Relaxed structures from a DFT study of interstitial Cl in amorphous In-Ga oxide (In:Ga = 1:2)

They can include metastable forms and reference structures, such as a clean host or a free molecule. Learned potentials proposed many of the starting structures, and made any amorphous part.

A periodic cell (ClGa48In24O108, charge -1), relaxed in r2SCAN:
181
Lattice="13.0655 0 0 0 13.0655 0 0 0 13.0655" pbc="T T T"
Ga 11.722 9.809 0.046
O 4.269 7.613 0.138
O 7.442 8.94 0.207
O 12.216 8.091 0.547
Ga 7.552 2.261 0.599
O 7.541 4.109 0.552
O 4.177 2.765 0.746
O 1.165 0.838 0.88
O 9.357 1.938 0.904
O 11.718 5.269 1.05
Ga 0.634 5.159 1.221
O 2.844 5.665 1.154
O 11.348 11.067 1.343
O 6.665 6.563 1.372
O 7.841 12.124 1.433
Ga 12.884 12.399 1.355
In 3.054 0.002 1.476
O 1.873 8.53 1.488
O 11.769 2.524 1.762
O 1.432 3.643 1.847
Ga 3.26 3.923 1.752
Ga 3.302 7.376 1.84
O 1.521 11.507 1.779
Ga 7.354 8.47 2.033
O 5.685 9.381 1.952
Ga 9.546 11.325 2.044
Ga 7.591 5.155 2.079
O 6.675 1.768 2.203
Ga 12.925 8.037 2.278
Ga 10.405 1.523 2.444
O 8.991 9.635 2.434
O 4.961 12.349 2.356
O 0.606 6.389 2.632
In 0.569 2.03 2.723
Ga 6.709 13.008 2.659
Ga 10.988 5.662 2.754
O 9.255 5.179 2.854
O 11.174 7.498 3.014
Ga 4.932 10.604 3.016
O 10.001 12.84 2.967
O 12.684 0.114 3.051
O 2.568 1.091 3.214
O 4.247 7.062 3.302
Ga 1.625 10.534 3.315
O 4.202 3.713 3.35
O 0.146 9.427 3.42
Ga 5.895 2.908 3.488
O 7.996 7.568 3.523
O 6.919 4.407 3.647
Ga 9.692 8.388 3.81
O 3.326 10.146 3.817
O 11.857 4.748 4.084
O 10.133 2.098 4.213
O 7.542 12.742 4.237
O 5.785 10.692 4.631
O 12.819 2.141 4.743
O 1.684 4.098 4.722
In 0.576 5.809 4.667
O 5.502 1.686 4.831
In 8.36 5.686 4.807
Ga 0.013 0.223 4.895
O 10.316 9.832 4.852
O 0.983 11.466 4.895
In 9.53 0.269 4.997
In 3.435 0.855 5.031
Ga 3.466 4.12 5.011
In 12.246 10.378 5.047
Ga 11.219 3.362 5.145
Ga 3.943 7.028 5.059
O 2.117 7.173 5.283
O 9.734 7.172 5.423
Ga 7.103 11.51 5.609
O 9.567 4.236 5.85
O 4.47 5.394 5.866
In 4.192 10.201 5.861
O 11.663 12.501 5.874
O 1.446 0.663 6.067
O 4.88 8.231 6.115
O 3.322 2.676 6.173
O 7.543 9.627 6.225
O 3.804 12.254 6.191
O 7.045 6.346 6.333
O 8.878 11.873 6.294
O 12.643 6.519 6.351
Ga 6.357 1.597 6.486
O 8.27 1.553 6.491
In 1.053 2.792 6.48
Ga 6.657 8.107 6.651
O 12.926 9.301 6.677
Ga 10.872 6.949 6.812
In 9.47 9.901 6.8
O 6.749 3.536 6.945
O 12.124 3.488 6.888
In 1.787 11.719 7.028
O 6.439 12.695 6.956
Ga 8.615 3.313 7.084
In 1.406 7.908 7.085
O 2.603 9.71 7.138
Ga 5.852 5.15 7.233
O 1.482 4.828 7.399
O 10.553 8.447 7.839
O 5.077 1.421 7.884
Ga 11.718 12.625 7.895
Ga 3.751 2.617 8.029
Ga 12.838 5.326 7.985
O 5.069 10.625 8.05
Ga 4.709 12.553 8.013
In 8.406 13.046 8.053
O 10.345 0.764 8.164
O 11 5.721 8.199
Ga 12.044 9.629 8.237
O 10.701 10.951 8.2
O 3.177 7.137 8.252
O 0.133 11.484 8.313
O 4.309 4.335 8.448
O 12.892 1.034 8.47
O 6.485 8.307 8.52
O 2.05 2.485 8.607
Ga 2.717 5.402 8.625
O 2.836 12.804 8.562
In 11.475 2.543 8.742
O 9.479 3.357 8.74
In 4.211 8.807 8.729
O 0.481 7.023 8.804
O 6.399 5.694 8.954
O 8.195 11.294 9.116
Ga 1.524 0.854 9.236
O 7.578 1.254 9.527
O 12.537 4.244 9.617
Ga 7.411 7.152 9.722
In 6.564 10.301 9.737
O 5.311 12.598 9.918
Ga 10.733 5.62 10.017
O 12.531 9.385 9.988
O 8.997 6.264 10.095
Cl 2.425 10.345 10.068
Ga 8.712 2.53 10.21
In 5.594 4.373 10.327
O 2.203 5.103 10.336
In 9.772 10.633 10.294
Ga 0.219 7.747 10.469
O 8.208 8.922 10.478
O 11.306 12.091 10.47
Ga 6.119 1.066 10.605
In 0.158 11.344 10.562
O 4.852 2.399 10.714
O 5.016 9.29 10.669
O 1.148 0.093 10.892
O 7.484 3.629 10.989
Ga 0.796 3.989 11.054
O 11.812 6.789 11.066
O 10.117 1.822 11.172
In 4.072 11.742 11.394
O 6.846 6.672 11.529
O 2.016 2.557 11.592
O 10.389 4.617 11.674
O 1.642 7.974 11.666
Ga 10.584 0.121 11.763
O 12.642 2.716 11.784
O 9.113 12.077 11.921
O 4.607 5.178 11.975
In 8.418 5.278 11.958
O 10.319 9.506 12.001
O 6.164 11.257 12.031
In 2.711 6.178 12.078
Ga 0.637 1.294 12.249
Ga 3.693 2.177 12.177
Ga 8.786 8.424 12.182
O 6.923 1.018 12.376
O 0.787 5.285 12.47
O 0.323 10.458 12.53
O 3.755 0.336 12.576
Ga 7.494 12.3 12.705
Ga 11.299 6.581 12.826
O 12.017 0.241 12.923
In 10.976 3.041 12.931
Ga 5.66 6.38 12.913
Ga 1.878 9.434 12.918
In 5.398 9.43 12.855
O 3.455 10.434 12.935
O 9.474 6.898 12.983

A periodic cell (ClGa48In24O108, charge -1), relaxed in HSE06:
181
Lattice="13.0655 0 0 0 13.0655 0 0 0 13.0655" pbc="T T T"
Ga 11.719 9.818 0.034
O 4.289 7.625 0.144
O 7.441 8.925 0.205
O 7.567 4.102 0.545
Ga 7.559 2.258 0.611
O 12.211 8.108 0.552
O 4.159 2.795 0.726
O 1.166 0.843 0.875
O 9.358 1.943 0.926
O 11.722 5.293 1.052
O 2.859 5.668 1.146
Ga 0.626 5.156 1.229
O 11.345 11.077 1.327
O 6.671 6.553 1.367
O 7.845 12.137 1.442
Ga 12.882 12.404 1.355
In 3.045 -0.001 1.486
O 1.87 8.519 1.467
O 11.766 2.519 1.752
Ga 3.258 3.931 1.757
Ga 3.304 7.375 1.828
O 1.519 11.518 1.784
O 1.434 3.66 1.884
Ga 7.365 8.48 2.035
O 5.709 9.405 1.961
Ga 9.549 11.332 2.042
Ga 7.598 5.15 2.069
O 6.666 1.768 2.206
Ga 12.941 8.043 2.273
O 9 9.645 2.437
O 4.96 12.345 2.37
Ga 10.412 1.523 2.453
O 0.607 6.393 2.636
In 0.567 2.024 2.704
Ga 6.703 13.009 2.663
Ga 10.989 5.675 2.755
O 9.254 5.205 2.854
O 12.688 0.117 3.046
O 11.183 7.507 3.007
Ga 4.939 10.605 3.036
O 10 12.84 2.976
O 2.572 1.081 3.217
O 4.22 7.082 3.307
Ga 1.626 10.552 3.321
O 4.206 3.721 3.352
O 0.159 9.432 3.417
Ga 5.896 2.91 3.494
O 8.008 7.582 3.522
O 6.933 4.399 3.636
Ga 9.704 8.388 3.803
O 3.325 10.165 3.824
O 11.854 4.758 4.082
O 10.148 2.082 4.224
O 7.53 12.738 4.244
O 12.835 2.147 4.718
O 1.689 4.127 4.75
In 0.574 5.818 4.668
O 5.778 10.69 4.657
O 5.496 1.692 4.837
In 8.363 5.693 4.803
Ga 0.003 0.231 4.892
O 10.337 9.821 4.854
O 0.974 11.468 4.898
In 9.504 0.267 4.991
In 3.426 0.853 5.035
Ga 3.471 4.125 5.011
Ga 11.221 3.366 5.132
Ga 3.939 7.033 5.063
In 12.262 10.363 5.051
O 2.116 7.168 5.305
O 9.75 7.154 5.411
Ga 7.094 11.513 5.628
O 9.553 4.226 5.839
O 4.473 5.397 5.865
In 4.18 10.206 5.872
O 11.666 12.495 5.87
O 1.439 0.667 6.058
O 4.878 8.242 6.103
O 3.319 2.675 6.157
O 3.795 12.257 6.191
O 7.043 6.354 6.325
O 7.545 9.633 6.264
O 8.872 11.877 6.296
O 12.648 6.511 6.352
O 8.257 1.546 6.492
Ga 6.346 1.593 6.492
In 1.056 2.801 6.459
Ga 6.644 8.112 6.656
O 12.928 9.297 6.683
Ga 10.88 6.94 6.807
In 9.482 9.904 6.779
O 6.748 3.534 6.947
O 12.126 3.471 6.862
In 1.776 11.725 7.024
O 6.434 12.696 6.972
Ga 8.61 3.304 7.075
In 1.411 7.916 7.089
O 2.596 9.721 7.144
Ga 5.861 5.15 7.227
O 1.484 4.82 7.419
O 10.555 8.448 7.809
O 5.057 1.421 7.876
Ga 11.707 12.617 7.878
Ga 3.738 2.625 8.011
Ga 12.854 5.335 8
Ga 4.693 12.556 8.027
O 5.059 10.623 8.06
In 8.402 13.048 8.058
O 10.338 0.749 8.17
O 11.018 5.724 8.207
Ga 12.033 9.626 8.235
O 10.686 10.941 8.206
O 3.178 7.154 8.271
O 0.122 11.481 8.304
O 12.873 1.024 8.463
O 4.3 4.333 8.453
O 6.473 8.292 8.527
O 2.816 12.795 8.55
O 2.04 2.464 8.576
Ga 2.718 5.414 8.634
In 11.478 2.543 8.693
O 9.487 3.332 8.726
O 0.497 7.02 8.8
In 4.187 8.826 8.758
O 6.394 5.682 8.953
Ga 1.506 0.847 9.219
O 8.176 11.333 9.168
O 7.578 1.259 9.529
O 12.538 4.22 9.61
Ga 7.413 7.132 9.716
In 6.574 10.263 9.698
O 5.287 12.62 9.934
Ga 10.738 5.609 10.024
O 12.554 9.373 9.97
O 9.004 6.257 10.083
Cl 2.437 10.371 10.088
Ga 8.721 2.528 10.208
In 5.594 4.363 10.323
O 2.193 5.103 10.338
In 9.752 10.642 10.309
Ga 0.226 7.738 10.463
O 8.215 8.921 10.464
In 0.155 11.335 10.549
O 11.3 12.059 10.492
Ga 6.125 1.071 10.61
O 4.864 2.404 10.74
O 5.029 9.316 10.669
O 1.115 0.093 10.872
O 7.489 3.639 10.965
Ga 0.792 3.98 11.057
O 11.832 6.765 11.073
O 10.091 1.801 11.203
In 4.1 11.742 11.421
O 6.876 6.68 11.531
O 2.011 2.539 11.571
O 10.375 4.582 11.655
O 1.655 7.957 11.653
Ga 10.586 0.106 11.77
O 12.644 2.718 11.807
O 4.621 5.221 11.941
In 8.426 5.269 11.944
O 10.316 9.497 11.992
O 9.119 12.066 11.952
In 2.712 6.162 12.078
O 6.154 11.27 12.071
Ga 0.632 1.284 12.241
Ga 3.68 2.166 12.177
Ga 8.778 8.415 12.168
O 6.935 1.022 12.38
O 0.809 5.262 12.484
O 0.324 10.44 12.51
O 3.738 0.329 12.595
Ga 7.497 12.306 12.716
Ga 11.306 6.605 12.833
O 12.024 0.235 12.92
In 10.964 3.019 12.921
Ga 5.674 6.4 12.903
Ga 1.881 9.421 12.897
In 5.404 9.442 12.871
O 3.458 10.419 12.926
O 9.482 6.891 12.952

A periodic cell (Ga48In24O108), relaxed in r2SCAN:
180
Lattice="13.0655 0 0 0 13.0655 0 0 0 13.0655" pbc="T T T"
O 11.866 0.247 0.003
O 4.284 7.657 0.133
O 7.384 8.951 0.236
O 7.457 4.104 0.504
O 12.27 8.112 0.516
Ga 7.526 2.262 0.606
O 3.865 2.655 0.699
O 1.132 0.821 0.935
O 9.329 1.992 0.92
O 11.687 5.291 1.044
O 2.93 5.654 1.165
Ga 0.562 5.149 1.26
O 6.64 6.577 1.335
In 3.078 0.049 1.424
O 11.375 11.007 1.366
O 7.867 12.138 1.417
Ga 12.871 12.303 1.44
O 1.884 8.504 1.469
O 11.764 2.523 1.79
Ga 3.212 3.922 1.792
Ga 3.327 7.368 1.849
O 1.53 11.488 1.826
O 1.383 3.697 1.978
Ga 7.546 5.154 2.021
O 5.646 9.414 2.032
Ga 9.552 11.315 2.033
Ga 7.3 8.476 2.052
O 6.616 1.757 2.193
Ga 12.939 8.058 2.265
O 4.954 12.34 2.332
Ga 10.381 1.524 2.425
O 8.959 9.656 2.466
O 0.62 6.411 2.634
Ga 6.705 12.985 2.64
In 0.559 2.003 2.745
Ga 10.933 5.697 2.741
O 9.216 5.148 2.787
O 10.032 12.83 2.94
O 11.155 7.529 2.95
O 12.677 0.078 3.082
Ga 4.873 10.629 3.103
O 2.576 1.031 3.253
O 4.255 7.026 3.314
O 4.137 3.658 3.411
Ga 1.624 10.552 3.385
Ga 5.856 2.896 3.485
O 7.975 7.558 3.494
O 0.172 9.397 3.472
O 6.862 4.407 3.591
Ga 9.67 8.391 3.796
O 11.843 4.75 4.023
O 3.297 10.164 3.954
O 10.088 2.098 4.192
O 7.586 12.736 4.213
In 0.558 5.791 4.638
O 12.775 2.112 4.742
In 8.301 5.663 4.725
O 5.643 10.925 4.733
Ga 13.061 0.19 4.894
O 5.498 1.687 4.857
O 1.669 4.087 4.85
O 10.303 9.76 4.929
In 9.571 0.241 4.965
O 0.947 11.445 4.965
In 3.433 0.869 5.091
Ga 11.187 3.372 5.083
Ga 3.452 4.074 5.123
Ga 3.943 7.033 5.063
In 12.23 10.295 5.1
O 2.114 7.139 5.308
O 9.742 7.079 5.298
Ga 7.173 11.49 5.569
O 9.562 4.284 5.806
O 11.643 12.446 5.86
O 1.426 0.674 6.038
O 4.43 5.389 5.953
O 4.874 8.266 6.05
In 4.201 10.241 6.043
O 7.537 9.634 6.063
O 7.032 6.384 6.237
O 3.281 2.643 6.339
O 12.616 6.508 6.315
O 8.967 11.869 6.313
Ga 6.489 1.627 6.427
O 8.385 1.549 6.535
In 0.959 2.774 6.497
O 3.757 12.377 6.5
Ga 6.627 8.137 6.606
Ga 10.774 6.764 6.721
O 12.037 3.538 6.808
O 6.829 3.586 6.825
O 12.921 9.382 6.823
In 9.398 9.854 6.877
O 6.559 12.67 6.926
Ga 8.677 3.349 7.069
In 1.385 7.943 7.05
In 1.74 11.855 7.054
Ga 5.929 5.179 7.153
O 2.494 9.842 7.232
O 1.453 4.738 7.59
O 10.39 8.245 7.798
Ga 11.632 12.361 7.807
O 5.397 1.491 7.911
Ga 12.813 5.368 7.983
Ga 4.99 12.609 8.02
Ga 3.879 2.448 8.147
O 5.006 10.62 8.103
In 8.489 13.031 8.077
O 10.959 5.639 8.168
O 10.823 10.726 8.231
O 10.556 0.679 8.26
Ga 11.925 9.133 8.334
O 3.043 7.325 8.373
O 6.856 8.316 8.426
O 0.259 12.063 8.41
O 0.401 1.987 8.493
O 4.156 4.221 8.62
O 3.002 0.946 8.731
In 11.511 2.588 8.677
O 9.51 3.277 8.727
Ga 2.744 5.502 8.672
O 0.225 7.182 8.719
O 6.359 5.679 8.887
O 8.242 11.156 8.975
In 3.49 9.29 9.132
O 7.721 1.129 9.639
In 6.563 10.113 9.602
Ga 1.561 1.351 9.728
O 12.431 4.356 9.72
Ga 7.5 7.093 9.651
O 5.337 12.62 9.886
Ga 10.794 5.577 10.033
O 12.653 9.382 9.989
O 2.459 10.905 10.039
O 9.043 6.206 10.076
Ga 8.788 2.497 10.249
In 5.616 4.378 10.324
O 2.003 5.405 10.336
In 9.757 10.606 10.33
Ga 0.29 7.714 10.503
O 8.216 8.924 10.54
In 0.385 11.306 10.455
Ga 6.167 1.051 10.62
O 11.39 11.935 10.579
O 4.93 2.402 10.749
O 4.91 9.415 10.677
O 7.528 3.616 10.932
O 0.914 0.212 10.994
O 2.103 2.679 11.011
Ga 0.742 4.13 11.078
O 11.839 6.806 11.085
O 10.245 1.815 11.178
In 3.982 11.696 11.276
O 6.847 6.632 11.453
O 1.775 8.104 11.559
Ga 10.591 0.062 11.723
O 10.378 4.599 11.695
O 4.591 5.204 11.941
In 8.42 5.268 11.944
O 9.069 12.087 11.851
Ga 3.598 2.156 12.045
O 12.794 2.846 12.049
O 10.309 9.49 12.044
In 2.739 6.257 12.122
O 6.098 11.31 12.063
Ga 8.756 8.442 12.241
O 3.616 0.33 12.446
O 6.923 1.021 12.398
Ga 0.325 1.183 12.424
O 0.832 5.356 12.541
O 0.36 10.507 12.517
Ga 7.471 12.292 12.694
Ga 11.285 6.638 12.84
Ga 5.662 6.422 12.857
Ga 1.889 9.488 12.946
In 5.355 9.532 12.919
In 10.955 3.084 12.982
O 9.454 6.898 12.989
O 3.43 10.493 12.95
Ga 11.768 9.831 13.053
